Relaxed surfaces of NaAlF4 (Cmcm)

Miller indices refer to the conventional cell with roughly a = 3.6 Å, b = 14.9 Å, c = 5.2 Å. A slab's termination, or an adsorbate's site, needn't be the most stable one. Unless it was free, the lattice is the bulk crystal's, which may come from another functional.

A (010) slab (4 Al, 16 F and 4 Na atoms), relaxed in r2SCAN:
24
Lattice="3.6228 0 0 0 5.249 0 0 0 28.0997" pbc="T T F"
Na 0 1.312 7.789
F 1.811 2.662 7.812
F 1.811 5.212 7.812
Al 1.811 3.937 9.02
F 0 3.937 9.114
F 1.811 2.625 10.322
F 1.811 5.248 10.322
F 0 1.312 11.525
Al 1.811 1.312 11.593
F 1.811 0.069 12.86
F 1.811 2.556 12.86
Na 0 3.937 13.232
Na 1.811 1.312 14.868
F 0 2.693 15.24
F 0 5.18 15.24
Al 0 3.937 16.507
F 1.811 3.937 16.574
F 0 0.001 17.777
F 0 2.624 17.777
F 1.811 1.312 18.986
Al 0 1.312 19.079
F 0 0.037 20.288
F 0 2.587 20.288
Na 1.811 3.937 20.31
